Relaxed crystal structures

TiVCo2As2 (P-4m2), relaxed in r2SCAN:
{"group": "P-4m2", "cell": {"a": 3.913, "c": 5.549}, "sites": [["Ti", "1a", 0, 0, 0], ["V", "1c", 0.5, 0.5, 0.5], ["As", "1d", 0, 0, 0.5], ["As", "1b", 0.5, 0.5, 0], ["Co", "2g", 0, 0.5, 0.2516]]}

Nb3Co4As4 (Cmm2), relaxed in r2SCAN:
{"group": "Cmm2", "cell": {"a": 7.845, "b": 8.042, "c": 5.629}, "sites": [["Nb", "2a", 0, 0, 0], ["Nb", "4c", 0.25, 0.25, 0.4987], ["Co", "4d", 0.2534, 0, 0.2563], ["Co", "4e", 0, 0.2369, 0.7416], ["As", "2a", 0, 0, 0.498], ["As", "2b", 0, 0.5, 0.5198], ["As", "4c", 0.25, 0.25, 0.0012]]}

ZrNbCo2As2 (P21/m), relaxed in r2SCAN:
{"group": "P2_1/m", "cell": {"a": 6.389, "b": 3.796, "c": 7.16, "beta": 91.18}, "sites": [["Nb", "2e", 0.0189, 0.25, 0.6756], ["Zr", "2e", 0.5188, 0.25, 0.8125], ["Co", "2e", 0.1406, 0.25, 0.0622], ["Co", "2e", 0.646, 0.25, 0.4354], ["As", "2e", 0.2708, 0.25, 0.3867], ["As", "2e", 0.7798, 0.25, 0.118]]}
